Relaxed point defects in MgCd3Te4 (Amm2)

Each is one defect in a periodic cell, named by the atoms that it adds and removes. Nearby atoms may have rearranged, and its site needn't be the most stable one. Unless it was free, the lattice is the bulk crystal's, which may come from another functional.

One Cd vacancy (Cd23Mg8Te32), relaxed in r2SCAN+rVV10:
63
Lattice="9.1928 9.1845 0 18.3856 0 0 -9.1928 -18.3689 -12.9919" pbc="T T T"
Mg 0 -9.184 -12.969
Mg 4.582 -9.184 -12.981
Mg 13.804 -9.184 -12.981
Te 6.9 -13.806 -11.362
Te 11.486 -13.806 -11.362
Te -2.293 -13.747 -11.362
Te 2.293 -13.747 -11.362
Te 2.294 -9.184 -11.384
Te 6.897 -9.184 -11.413
Te 11.489 -9.184 -11.413
Te 16.092 -9.184 -11.384
Cd 6.883 -11.475 -9.753
Cd 11.502 -11.475 -9.753
Cd 6.883 -6.894 -9.753
Cd 11.502 -6.894 -9.753
Cd -2.175 -11.457 -9.663
Cd 2.175 -11.457 -9.663
Cd 2.175 -6.912 -9.663
Cd 16.211 -6.912 -9.663
Te 4.577 -6.87 -8.117
Te 13.809 -6.87 -8.117
Te 9.193 -6.843 -8.109
Te 4.616 -2.314 -8.117
Te 13.77 -2.314 -8.117
Te 18.386 -2.341 -8.109
Te 0 -7.098 -7.927
Te 9.193 -2.087 -7.927
Cd 9.193 -9.184 -6.52
Mg 0 -4.69 -6.549
Mg 4.596 -4.592 -6.493
Mg 13.789 -4.592 -6.493
Mg 9.193 -4.494 -6.549
Cd 4.711 0 -6.474
Cd 13.675 0 -6.474
Te 7.133 0 -5.053
Te 11.253 0 -5.053
Te 2.29 -4.609 -4.92
Te 6.903 -4.575 -4.92
Te 11.483 -4.575 -4.92
Te 16.096 -4.609 -4.92
Te 16.054 0 -4.893
Te 20.717 0 -4.893
Cd 2.305 -2.323 -3.268
Cd 16.081 -2.323 -3.268
Cd 6.904 -2.204 -3.345
Cd 11.482 -2.204 -3.345
Cd 6.904 2.204 -3.345
Cd 11.482 2.204 -3.345
Cd 16.081 2.323 -3.268
Cd 20.691 2.323 -3.268
Te 0 -2.267 -1.623
Te 4.622 -2.263 -1.637
Te 9.193 -2.269 -1.642
Te 13.764 -2.263 -1.637
Te 4.622 2.263 -1.637
Te 9.193 2.269 -1.642
Te 13.764 2.263 -1.637
Te 18.386 2.267 -1.623
Mg 9.193 0 -0.019
Cd 9.193 4.579 -0.028
Cd 13.789 4.592 -0.025
Cd 18.386 4.606 -0.028
Cd 22.982 4.592 -0.025

Sb in place of one Te atom (Cd18Mg6SbTe23, charge +1), relaxed in r2SCAN+rVV10:
48
Lattice="9.1928 -4.5922 6.496 9.1928 -4.5922 -6.496 9.1928 9.1845 0" pbc="T T T"
Mg 9.213 -4.58 -6.451
Te 11.524 -4.553 -4.905
Te 16.02 -0.085 -4.903
Te 11.547 0.101 -4.909
Te 16.078 4.566 -4.928
Cd 11.493 -2.218 -3.351
Cd 16.075 2.248 -3.357
Cd 20.732 2.302 -3.366
Cd 6.829 -2.328 -3.345
Cd 16.057 -2.329 -3.222
Cd 11.516 2.31 -3.19
Te 9.152 -2.096 -1.784
Te 18.405 2.119 -1.789
Te 4.542 -2.163 -1.7
Te 23.005 2.167 -1.689
Te 13.72 -2.195 -1.595
Te 18.366 -2.209 -1.607
Te 9.184 2.229 -1.604
Te 13.863 2.202 -1.596
Cd 9.561 -4.578 -0.699
Cd 14.187 -4.62 -0.394
Cd 13.444 4.629 -0.391
Mg 4.623 0.035 0.03
Mg 22.96 -0.03 0.049
Cd 18.347 -4.403 0.145
Mg 9.181 0.002 0.06
Mg 13.807 0.005 0.142
Mg 18.423 0.018 0.057
Cd 9.209 4.436 0.124
Te 6.891 -0.042 1.636
Te 11.471 -0.016 1.619
Te 20.697 0.002 1.645
Te 16.133 0.077 1.632
Te 11.589 4.513 1.646
Te 15.979 -4.498 1.69
Sb 10.657 -4.551 1.82
Te 16.91 4.58 1.765
Cd 20.512 2.332 3.234
Cd 7.06 -2.314 3.323
Cd 11.31 -2.282 3.31
Cd 16.045 -2.169 3.315
Cd 11.507 2.215 3.308
Cd 16.251 2.311 3.375
Te 13.7 -2.341 4.845
Te 13.844 2.365 4.851
Te 18.427 2.212 5.137
Te 9.176 -2.176 5.151
Cd 13.788 0.002 6.38

Sb in place of one Te atom (Cd18Mg6SbTe23, charge +3), relaxed in r2SCAN+rVV10:
48
Lattice="9.1928 -4.5922 6.496 9.1928 -4.5922 -6.496 9.1928 9.1845 0" pbc="T T T"
Te 11.502 -4.554 -4.94
Te 11.677 0.006 -4.883
Te 16.146 4.581 -4.949
Te 16.189 -0.075 -4.76
Cd 6.723 -2.35 -3.364
Cd 11.406 -2.302 -3.316
Cd 16.248 2.309 -3.29
Cd 20.762 2.376 -3.3
Cd 15.922 -2.351 -3.175
Cd 11.63 2.318 -3.24
Te 4.408 -2.124 -1.797
Te 9.049 -1.978 -1.825
Te 18.343 -2.192 -1.693
Te 13.617 -2.203 -1.565
Te 9.325 2.199 -1.619
Te 23.043 2.172 -1.642
Te 13.955 2.267 -1.646
Te 18.524 2.295 -1.603
Cd 9.067 -4.357 -0.594
Cd 14.337 -4.587 -0.472
Cd 13.563 4.676 -0.379
Mg 4.595 -0.035 0.02
Mg 18.44 0.021 0.027
Mg 13.884 0.062 0.044
Cd 4.814 4.618 0.013
Mg 9.239 9.038 0.001
Mg 9.139 0.026 0.075
Mg 22.992 -0.016 0.106
Cd 9.325 4.308 0.196
Cd 18.538 -4.06 0.306
Te 11.519 0.109 1.501
Te 16.136 -4.585 1.591
Te 6.857 -0.026 1.624
Te 16.15 -0.019 1.589
Te 20.685 0.043 1.637
Te 16.327 4.306 1.638
Te 11.698 4.611 1.67
Sb 9.985 -4.511 2.143
Cd 6.798 -2.411 3.049
Cd 16.253 -2.262 3.233
Cd 20.269 2.248 3.332
Cd 11.523 2.308 3.267
Cd 16.037 2.072 3.451
Cd 11.819 -1.638 3.551
Te 9.401 -2.807 4.385
Te 14.023 -2.335 4.956
Te 13.723 2.334 4.969
Te 18.213 2.049 5.192

Sb in place of one Te atom (Cd18Mg6SbTe23, charge +2, atomic moments summing to 0.5 μB), relaxed in r2SCAN+rVV10:
48
Lattice="9.1928 -4.5922 6.496 9.1928 -4.5922 -6.496 9.1928 9.1845 0" pbc="T T T"
Mg 9.202 -4.566 -6.461
Te 11.503 -4.553 -4.925
Te 16.047 -0.059 -4.916
Te 11.569 0.058 -4.889
Te 16.107 4.571 -4.903
Cd 20.742 2.341 -3.357
Cd 6.874 -2.324 -3.321
Cd 11.52 -2.261 -3.334
Cd 16.1 2.246 -3.342
Cd 16.055 -2.301 -3.239
Cd 11.528 2.264 -3.178
Te 4.534 -2.153 -1.748
Te 9.194 -2.108 -1.721
Te 18.436 2.109 -1.741
Te 23.002 2.178 -1.674
Te 13.738 -2.21 -1.588
Te 18.367 -2.231 -1.631
Te 13.879 2.226 -1.594
Te 9.19 2.257 -1.613
Cd 18.267 4.585 -0.652
Cd 14.294 -4.62 -0.4
Cd 13.363 4.65 -0.424
Mg 4.577 0.042 -0.009
Cd 18.404 -4.406 0.135
Mg 13.806 0.014 0.109
Mg 18.417 -0.036 0.054
Mg 23.011 -0.026 0.052
Mg 9.153 0.05 0.061
Cd 9.235 4.459 0.119
Te 20.711 -0.08 1.597
Te 6.848 0.002 1.594
Te 11.466 0.042 1.574
Te 16.126 0.038 1.603
Te 16.058 -4.518 1.699
Te 11.585 4.546 1.668
Te 16.875 4.579 1.878
Sb 10.541 -4.556 2.016
Cd 20.526 2.179 3.194
Cd 7.017 -2.191 3.321
Cd 16.054 -2.19 3.306
Cd 11.321 -2.139 3.302
Cd 11.513 2.237 3.306
Cd 16.215 2.175 3.397
Te 13.696 -2.329 4.818
Te 13.835 2.365 4.86
Te 9.163 -2.174 5.117
Te 18.432 2.233 5.101
Cd 13.798 0.002 6.387

Sb in place of one Te atom (Cd36Mg12SbTe47, charge -1), relaxed in r2SCAN+rVV10:
96
Lattice="0 9.1845 -12.9919 0 9.1845 12.9919 13.7892 9.1845 0" pbc="T T T"
Te 6.901 13.78 -11.399
Cd 11.489 16.077 -9.755
Cd 2.299 11.472 -9.747
Te 0 6.869 -8.111
Te -0.001 11.515 -8.103
Te 4.612 11.517 -8.117
Te 9.179 16.044 -8.121
Mg 0 4.599 -6.497
Cd 0 9.186 -6.487
Cd 4.598 9.185 -6.522
Mg 4.602 13.781 -6.491
Mg 9.197 13.783 -6.499
Cd 9.19 18.367 -6.524
Mg 13.785 22.964 -6.464
Te 2.321 9.215 -4.898
Te 6.902 9.187 -4.889
Te 2.317 13.779 -4.937
Te 6.905 13.78 -4.921
Te 11.49 13.781 -4.92
Te 6.886 18.373 -4.889
Te 11.466 18.391 -4.898
Cd 2.286 6.918 -3.274
Cd 6.893 11.493 -3.255
Cd 11.495 11.488 -3.265
Cd 2.273 16.044 -3.26
Cd 6.892 16.067 -3.256
Cd 11.503 16.093 -3.273
Cd 2.182 11.515 -3.193
Cd 11.609 20.689 -3.194
Te 0.001 2.258 -1.617
Te 0 6.905 -1.614
Te 4.589 6.936 -1.62
Sb 0.001 11.383 -1.586
Te 9.201 11.448 -1.617
Te 4.602 11.459 -1.65
Te 4.588 16.104 -1.619
Te 9.196 16.111 -1.618
Te 9.19 20.634 -1.646
Te 13.788 25.29 -1.6
Cd 13.786 22.846 -0.124
Cd 0 4.59 -0.036
Cd 4.597 4.606 -0.029
Mg 4.577 9.218 -0.011
Mg 9.191 9.177 -0.004
Cd 4.565 13.76 -0.028
Cd 9.192 13.78 -0.028
Mg 4.592 18.37 -0.002
Mg 9.202 18.392 -0.006
Mg 13.786 18.371 0.011
Cd 9.223 22.934 -0.03
Mg 13.787 27.546 -0.002
Te 2.296 4.591 1.611
Te 2.305 9.168 1.598
Te 6.886 9.187 1.561
Te 11.487 9.187 1.576
Te 2.275 13.801 1.606
Te 6.887 13.779 1.596
Te 11.494 13.776 1.611
Te 2.296 18.374 1.577
Te 6.894 18.372 1.566
Te 11.476 18.352 1.597
Te 11.51 22.985 1.608
Cd 2.306 6.894 3.248
Cd 6.895 6.899 3.219
Cd 2.295 11.488 3.209
Cd 6.884 11.473 3.224
Cd 11.49 11.47 3.243
Cd 2.299 16.076 3.236
Cd 6.889 16.082 3.224
Cd 11.483 16.08 3.249
Cd 6.904 20.662 3.223
Cd 11.492 20.673 3.21
Te -0.001 6.85 4.883
Te 4.614 6.856 4.88
Te 4.591 11.517 4.876
Te 9.177 11.515 4.873
Te 4.604 16.044 4.877
Te 9.172 16.038 4.881
Te 9.194 20.7 4.877
Te 13.788 20.7 4.874
Cd -0.001 9.187 6.467
Cd 4.589 9.188 6.469
Mg 4.59 13.782 6.497
Mg 9.182 13.778 6.501
Cd 9.2 18.371 6.469
Te 2.294 9.183 8.108
Te 2.296 13.789 8.075
Te 6.883 13.778 8.075
Te 11.465 13.769 8.058
Te 11.494 18.361 8.109
Cd 2.296 11.494 9.727
Cd 6.9 11.491 9.742
Cd 11.516 16.035 9.73
Cd 6.896 16.066 9.738
Te 4.588 11.457 11.376
Te 9.2 16.093 11.372

Sb in place of one Te atom (Cd36Mg12SbTe47, atomic moments summing to 0.6 μB), relaxed in r2SCAN+rVV10:
96
Lattice="0 9.1845 -12.9919 0 9.1845 12.9919 13.7892 9.1845 0" pbc="T T T"
Mg 13.787 18.368 -12.984
Te 6.905 13.775 -11.391
Cd 2.304 11.467 -9.753
Cd 11.486 16.097 -9.739
Te 0.001 6.857 -8.111
Te 0.001 11.512 -8.113
Te 4.609 11.514 -8.116
Te 9.183 16.05 -8.099
Mg 0 4.593 -6.488
Cd 0.005 9.181 -6.522
Cd 4.615 9.183 -6.536
Mg 4.605 13.773 -6.488
Mg 9.19 13.779 -6.482
Cd 9.195 18.378 -6.513
Te 2.315 9.172 -4.908
Te 6.892 9.191 -4.875
Te 2.3 13.792 -4.935
Te 6.892 13.774 -4.906
Te 11.49 13.78 -4.914
Te 6.902 18.378 -4.873
Te 11.503 18.377 -4.882
Cd 2.295 6.884 -3.257
Cd 2.17 11.486 -3.305
Cd 11.485 11.492 -3.255
Cd 6.894 16.063 -3.251
Cd 11.502 16.067 -3.251
Cd 11.628 20.72 -3.297
Cd 6.848 11.492 -3.239
Cd 2.279 16.058 -3.248
Cd 6.95 20.677 -3.235
Te 0.002 2.257 -1.619
Te 0.006 6.892 -1.611
Te 4.596 6.93 -1.616
Te 9.17 11.447 -1.617
Te 4.509 11.457 -1.633
Te 4.592 16.106 -1.616
Te 9.195 16.104 -1.612
Te 9.293 20.64 -1.629
Te 13.787 25.295 -1.596
Sb 0.018 11.384 -1.527
Cd 13.75 22.889 -0.088
Cd 0.003 4.578 -0.025
Cd 4.6 4.602 -0.024
Mg 4.581 9.197 0.002
Mg 9.191 9.179 0.004
Cd 4.56 13.778 -0.019
Cd 9.19 13.776 -0.022
Mg 4.598 18.371 0.004
Mg 9.216 18.372 0.006
Cd 9.222 22.953 -0.018
Mg 0.014 9.128 0.056
Te 2.301 4.588 1.613
Te 2.321 9.167 1.618
Te 6.889 9.189 1.57
Te 11.486 9.188 1.579
Te 2.264 13.786 1.609
Te 6.88 13.771 1.6
Te 11.492 13.775 1.612
Te 2.3 18.371 1.577
Te 6.903 18.377 1.568
Te 11.485 18.357 1.61
Te 11.497 22.984 1.636
Cd 6.899 6.9 3.229
Cd 2.298 11.484 3.232
Cd 6.888 11.469 3.234
Cd 11.489 11.47 3.239
Cd 2.296 16.079 3.235
Cd 6.893 16.083 3.224
Cd 6.906 20.658 3.232
Cd 11.493 20.665 3.234
Cd 2.314 6.881 3.259
Cd 11.483 16.072 3.254
Te 0.002 6.861 4.878
Te 4.618 6.855 4.895
Te 0.001 11.515 4.882
Te 4.599 11.516 4.885
Te 9.187 11.514 4.88
Te 4.604 16.035 4.876
Te 9.174 16.045 4.888
Te 9.193 20.702 4.887
Mg 0.005 4.6 6.49
Cd 0.003 9.19 6.472
Cd 4.599 9.19 6.48
Mg 4.599 13.776 6.509
Mg 9.175 13.779 6.497
Cd 9.194 18.376 6.479
Te 11.487 13.811 8.046
Te 2.299 9.182 8.113
Te 2.299 13.779 8.077
Te 6.895 13.774 8.09
Te 11.494 18.373 8.108
Cd 2.311 11.491 9.736
Cd 6.898 16.066 9.742
Cd 11.509 16.071 9.745
Te 4.624 11.457 11.378
Te 9.198 16.096 11.378

Li in place of one Mg atom (Cd18LiMg5Te24, charge +1), loosely relaxed in r2SCAN+rVV10:
48
Lattice="9.1928 -4.5922 6.496 9.1928 -4.5922 -6.496 9.1928 9.1845 0" pbc="T T T"
Li 9.193 -4.513 -5.924
Te 11.589 -4.585 -4.853
Te 11.568 -0.046 -4.873
Te 16.009 0.043 -4.882
Te 15.985 4.589 -4.859
Cd 16.056 -2.292 -3.269
Cd 11.525 2.286 -3.267
Cd 6.833 -2.379 -3.198
Cd 11.534 -2.364 -3.2
Cd 16.055 2.357 -3.214
Cd 20.741 2.375 -3.201
Te 9.185 -2.243 -1.66
Te 9.183 2.205 -1.65
Te 18.389 2.239 -1.662
Te 4.502 -2.173 -1.634
Te 13.832 -2.17 -1.584
Te 18.392 -2.208 -1.65
Te 13.753 2.181 -1.592
Te 23.07 2.184 -1.638
Cd 13.961 -4.598 -0.227
Cd 13.624 4.602 -0.228
Cd 18.387 4.588 -0.133
Mg 9.228 -0.053 0.017
Mg 18.347 0.049 0.018
Mg 4.661 -0.012 0.111
Mg 13.795 0.009 0.146
Mg 22.908 0.027 0.115
Cd 18.391 -4.086 0.369
Cd 9.195 4.072 0.376
Te 11.605 -4.609 1.31
Te 15.972 4.58 1.312
Te 16.04 -4.614 1.669
Te 11.468 -0.05 1.678
Te 6.981 -0.038 1.656
Te 20.587 0.036 1.661
Te 16.114 0.059 1.689
Te 11.54 4.619 1.668
Cd 6.869 -2.469 3.091
Cd 11.567 -2.486 3.115
Cd 16.04 2.48 3.149
Cd 20.688 2.458 3.116
Cd 16.009 -2.272 3.277
Cd 11.576 2.271 3.279
Te 9.207 -3.154 4.646
Te 18.373 3.186 4.694
Te 13.739 -2.379 4.911
Te 13.836 2.394 4.915
Cd 13.788 0.005 6.36

Li in place of one Mg atom (Cd36LiMg11Te48, charge -1), relaxed in r2SCAN+rVV10:
96
Lattice="0 9.1845 -12.9919 0 9.1845 12.9919 13.7892 9.1845 0" pbc="T T T"
Li 13.787 18.372 -12.96
Te 6.897 13.776 -11.383
Cd 2.309 11.411 -9.783
Cd 11.484 16.137 -9.784
Te 0.003 6.855 -8.123
Te -0.001 11.512 -8.124
Te 4.601 11.52 -8.105
Te 9.191 16.033 -8.104
Mg 0 4.603 -6.501
Cd 0.002 9.184 -6.534
Cd 4.606 9.189 -6.516
Mg 0.001 13.765 -6.502
Mg 4.597 13.778 -6.487
Mg 9.193 13.774 -6.486
Cd 9.187 18.365 -6.516
Te 2.3 9.184 -4.883
Te 6.906 9.185 -4.884
Te 2.299 13.778 -4.925
Te 6.894 13.776 -4.91
Te 11.49 13.774 -4.924
Te 6.887 18.365 -4.883
Te 11.493 18.365 -4.883
Cd 2.296 6.874 -3.256
Cd 2.298 11.495 -3.257
Cd 11.495 16.055 -3.255
Cd 11.496 20.676 -3.257
Cd 6.912 11.489 -3.246
Cd 11.553 11.497 -3.23
Cd 2.241 16.053 -3.23
Cd 6.881 16.061 -3.244
Te 0.005 2.197 -1.58
Te 0.001 6.92 -1.606
Te 4.602 6.919 -1.616
Te 0.002 11.449 -1.607
Te 9.206 11.438 -1.619
Te 4.601 11.456 -1.611
Te 4.587 16.116 -1.619
Te 9.191 16.096 -1.611
Te -0.001 16.175 -1.58
Te 9.19 20.635 -1.614
Cd 0.005 4.535 -0.073
Cd 0.001 13.836 -0.074
Cd 4.585 4.584 -0.019
Mg 0 9.185 0.004
Mg 4.594 9.186 0.004
Mg 9.219 9.18 0.038
Cd 4.583 13.793 -0.017
Cd 9.211 13.76 -0.017
Mg 4.567 18.374 0.038
Mg 9.195 18.366 0.004
Cd 9.209 22.971 -0.019
Te 11.52 9.181 1.538
Te 2.265 18.371 1.537
Te 2.289 4.585 1.615
Te 2.298 9.188 1.578
Te 6.883 9.183 1.578
Te 2.286 13.79 1.613
Te 6.896 13.776 1.61
Te 11.507 13.76 1.613
Te 6.903 18.37 1.577
Te 11.491 18.364 1.578
Te 11.505 22.965 1.615
Cd 2.298 6.885 3.225
Cd 6.896 6.897 3.243
Cd 11.476 11.405 3.213
Cd 2.293 11.491 3.221
Cd 6.891 11.469 3.242
Cd 2.316 16.146 3.211
Cd 6.901 16.083 3.241
Cd 11.5 16.059 3.22
Cd 6.897 20.653 3.243
Cd 11.496 20.666 3.224
Te 0.002 6.859 4.878
Te 4.594 6.859 4.882
Te 0 11.51 4.878
Te 4.587 11.514 4.878
Te 9.186 11.515 4.89
Te 4.605 16.039 4.889
Te 9.205 16.04 4.878
Te 9.199 20.696 4.88
Cd 0.001 9.185 6.478
Cd 4.579 9.186 6.477
Mg 4.599 13.777 6.502
Mg 9.191 13.777 6.502
Cd 9.214 18.368 6.476
Te 2.3 9.183 8.111
Te 2.301 13.78 8.064
Te 6.895 13.776 8.08
Te 11.489 13.772 8.063
Te 11.492 18.367 8.111
Cd 6.882 11.487 9.742
Cd 6.912 16.064 9.743
Cd 2.246 11.5 9.754
Cd 11.55 16.05 9.754
Te 4.589 11.446 11.372
Te 9.205 16.108 11.371

Ag in place of one Mg atom (AgCd18Mg5Te24, charge -1), relaxed in r2SCAN+rVV10:
48
Lattice="9.1928 -4.5922 6.496 9.1928 -4.5922 -6.496 9.1928 9.1845 0" pbc="T T T"
Ag 9.19 -4.588 -6.486
Te 11.488 -4.588 -4.926
Te 11.48 -0.012 -4.889
Te 16.093 0.007 -4.891
Te 16.081 4.589 -4.923
Cd 6.87 -2.357 -3.265
Cd 11.499 -2.348 -3.27
Cd 16.092 -2.299 -3.265
Cd 11.495 2.296 -3.273
Cd 16.085 2.339 -3.278
Cd 20.708 2.349 -3.273
Te 9.186 -2.265 -1.624
Te 13.794 -2.264 -1.613
Te 18.383 -2.259 -1.617
Te 4.579 -2.249 -1.608
Te 9.193 2.26 -1.625
Te 13.785 2.268 -1.617
Te 18.389 2.265 -1.627
Te 22.997 2.255 -1.617
Cd 18.382 -4.626 -0.06
Cd 9.197 4.616 -0.063
Cd 13.798 -4.605 -0.021
Mg 4.57 0.015 0.024
Mg 9.191 -0.005 -0.004
Mg 13.787 0.003 -0.002
Mg 18.384 0.007 0
Mg 23.003 -0.006 0.025
Cd 13.781 4.601 -0.02
Cd 18.386 4.589 -0.024
Te 11.494 -4.593 1.611
Te 16.094 -4.609 1.615
Te 6.893 0.013 1.565
Te 11.489 0.018 1.568
Te 16.081 -0.011 1.569
Te 20.679 -0.003 1.57
Te 11.476 4.603 1.613
Te 16.08 4.591 1.612
Cd 6.933 -2.274 3.245
Cd 11.452 -2.274 3.241
Cd 16.084 -2.303 3.234
Cd 11.496 2.299 3.242
Cd 16.13 2.27 3.249
Cd 20.646 2.274 3.258
Te 9.193 -2.335 4.875
Te 13.778 -2.32 4.866
Te 13.796 2.328 4.871
Te 18.379 2.339 4.885
Cd 13.789 0 6.474

Ag in place of one Mg atom (AgCd18Mg5Te24, charge +1), relaxed in r2SCAN+rVV10:
48
Lattice="9.1928 -4.5922 6.496 9.1928 -4.5922 -6.496 9.1928 9.1845 0" pbc="T T T"
Te 11.428 -4.618 -4.883
Te 11.474 -0.02 -4.89
Te 16.101 0.016 -4.889
Te 16.144 4.614 -4.886
Cd 11.468 -2.331 -3.264
Cd 16.097 -2.296 -3.276
Cd 11.489 2.294 -3.281
Cd 16.108 2.329 -3.268
Cd 6.873 -2.315 -3.241
Cd 20.696 2.305 -3.244
Te 4.559 -2.272 -1.608
Te 9.18 -2.253 -1.6
Te 13.786 -2.266 -1.629
Te 18.385 -2.273 -1.617
Te 9.194 2.275 -1.625
Te 13.79 2.267 -1.626
Te 18.392 2.254 -1.598
Te 23.015 2.277 -1.62
Cd 18.368 -4.623 -0.058
Cd 9.21 4.617 -0.063
Cd 13.797 -4.585 -0.03
Mg 4.518 0.007 -0.011
Mg 9.169 0.018 0.003
Mg 13.788 0 -0.001
Mg 18.404 -0.015 0.01
Mg 23.052 0.002 -0.012
Cd 13.782 4.584 -0.028
Cd 18.384 4.592 -0.031
Te 11.491 -4.595 1.618
Te 16.085 -4.595 1.625
Te 6.842 0.028 1.551
Te 11.477 0.014 1.571
Te 16.094 -0.012 1.574
Te 20.733 -0.022 1.554
Te 11.489 4.588 1.627
Te 16.085 4.592 1.623
Cd 6.919 -2.251 3.202
Cd 11.452 -2.275 3.222
Cd 16.078 -2.287 3.239
Cd 11.504 2.28 3.244
Cd 16.131 2.272 3.231
Cd 20.656 2.253 3.212
Te 9.172 -2.346 4.883
Te 13.758 -2.315 4.872
Te 13.819 2.318 4.878
Te 18.404 2.354 4.897
Ag 9.195 -4.579 6.49
Cd 13.789 -0.002 6.475

Ag in place of one Mg atom (AgCd18Mg5Te24, atomic moments summing to 0.7 μB), relaxed in r2SCAN+rVV10:
48
Lattice="9.1928 -4.5922 6.496 9.1928 -4.5922 -6.496 9.1928 9.1845 0" pbc="T T T"
Te 11.457 -4.602 -4.888
Te 11.481 -0.017 -4.892
Te 16.099 0.01 -4.891
Te 16.132 4.603 -4.895
Cd 11.483 -2.329 -3.258
Cd 16.097 -2.297 -3.27
Cd 11.495 2.292 -3.277
Cd 16.103 2.326 -3.267
Cd 20.707 2.317 -3.252
Cd 6.875 -2.33 -3.245
Te 4.571 -2.26 -1.606
Te 9.185 -2.256 -1.606
Te 13.793 -2.264 -1.62
Te 18.387 -2.267 -1.616
Te 9.196 2.267 -1.626
Te 13.79 2.267 -1.621
Te 18.397 2.257 -1.61
Te 23.014 2.267 -1.618
Cd 18.376 -4.623 -0.056
Cd 9.206 4.613 -0.061
Cd 9.197 -4.595 -0.026
Cd 13.802 -4.594 -0.024
Mg 4.541 0.013 0.004
Mg 9.182 0.01 0.002
Mg 13.794 0.003 0.003
Mg 18.404 -0.007 0.008
Mg 23.044 -0.002 0.007
Cd 13.785 4.591 -0.021
Te 11.497 -4.593 1.614
Te 16.092 -4.603 1.621
Te 6.865 0.023 1.557
Te 11.486 0.019 1.571
Te 16.097 -0.01 1.574
Te 20.72 -0.015 1.561
Te 11.486 4.594 1.621
Te 16.087 4.592 1.617
Cd 6.93 -2.262 3.22
Cd 11.457 -2.274 3.227
Cd 16.085 -2.296 3.236
Cd 11.504 2.292 3.247
Cd 16.135 2.273 3.241
Cd 20.658 2.262 3.23
Te 9.188 -2.339 4.878
Te 13.771 -2.318 4.867
Te 13.814 2.323 4.876
Te 18.401 2.344 4.892
Ag 9.204 -4.584 6.492
Cd 13.792 -0.003 6.474

Cu in place of one Cd atom (Cd17CuMg6Te24, charge +1), relaxed in r2SCAN+rVV10:
48
Lattice="9.1928 -4.5922 6.496 9.1928 -4.5922 -6.496 9.1928 9.1845 0" pbc="T T T"
Mg 9.19 -4.585 -6.443
Te 11.509 -4.557 -4.924
Te 11.544 0.037 -4.872
Te 16.038 -0.036 -4.882
Te 16.064 4.551 -4.924
Cd 6.954 -2.365 -3.291
Cd 11.414 -2.286 -3.266
Cd 16.071 -2.328 -3.259
Cd 11.52 2.329 -3.253
Cd 16.182 2.274 -3.265
Cd 20.631 2.353 -3.296
Te 4.556 -2.154 -1.755
Te 23.024 2.147 -1.764
Te 9.167 -2.341 -1.605
Te 13.741 -2.233 -1.618
Te 18.386 -2.219 -1.641
Te 9.194 2.232 -1.641
Te 13.847 2.225 -1.618
Te 18.419 2.355 -1.598
Cd 14.259 -4.663 -0.429
Cu 9.19 -4.581 -0.444
Cd 13.363 4.651 -0.416
Mg 9.165 -0.051 -0.045
Mg 4.594 0.023 0.008
Mg 22.983 -0.024 0.006
Mg 18.412 0.061 -0.041
Cd 18.385 -4.412 0.118
Mg 13.789 -0.004 0.086
Cd 9.205 4.425 0.111
Te 11.445 -0.054 1.565
Te 6.893 -0.027 1.572
Te 16.128 0.048 1.569
Te 20.684 0.03 1.575
Te 10.64 -4.566 1.692
Te 16.028 -4.558 1.686
Te 11.559 4.554 1.674
Te 16.91 4.56 1.689
Cd 7.071 -2.294 3.243
Cd 20.511 2.292 3.248
Cd 11.314 -2.259 3.324
Cd 16.061 -2.197 3.258
Cd 11.517 2.189 3.251
Cd 16.256 2.249 3.327
Te 13.717 -2.345 4.816
Te 13.849 2.344 4.817
Te 9.159 -2.202 5.107
Te 18.413 2.22 5.102
Cd 13.789 -0.004 6.399

Cu in place of one Cd atom (Cd17CuMg6Te24, charge +3), relaxed in r2SCAN+rVV10:
48
Lattice="9.1928 -4.5922 6.496 9.1928 -4.5922 -6.496 9.1928 9.1845 0" pbc="T T T"
Te 11.513 -4.544 -4.911
Te 16.049 0.041 -4.864
Te 16.104 4.538 -4.915
Te 11.447 -0.065 -4.84
Cu 11.494 -2.323 -3.765
Cd 16.62 -2.383 -3.682
Cd 6.392 -2.254 -3.67
Cd 11.448 2.311 -3.304
Cd 20.715 2.334 -3.299
Cd 16.095 2.319 -3.163
Te 13.802 -6.89 -1.615
Te 10.042 -2.308 -1.566
Te 12.931 -2.252 -1.582
Te 13.746 2.221 -1.637
Te 9.191 2.26 -1.616
Te 18.44 2.306 -1.613
Te 4.621 -2.297 -1.545
Te 18.361 -2.247 -1.534
Cd 13.629 -4.587 -0.028
Cd 18.364 -4.639 -0.041
Cd 22.91 -4.568 -0.009
Mg 4.601 0.025 0.002
Mg 9.366 -0.004 -0.014
Mg 22.99 0 -0.007
Mg 18.35 0.065 0.029
Cd 13.798 4.505 -0.023
Cd 9.163 4.589 -0.028
Mg 9.219 9.153 0.014
Cd 9.356 -4.634 0.059
Mg 13.62 0.033 0.064
Te 16.02 -4.448 1.521
Te 6.982 -0.146 1.459
Te 16.005 -0.016 1.512
Te 20.681 -0.017 1.552
Te 11.492 4.618 1.599
Te 16.153 4.613 1.555
Te 11.535 -4.664 1.827
Te 11.469 0.097 1.77
Cd 16.084 2.269 3.161
Cd 6.907 -2.326 3.257
Cd 11.496 -2.259 3.287
Cd 16.07 -2.212 3.271
Cd 20.668 2.133 3.352
Cd 11.495 2.419 3.356
Te 9.192 -2.355 4.912
Te 13.801 -2.296 4.922
Te 13.84 2.335 4.891
Te 18.332 2.305 4.884
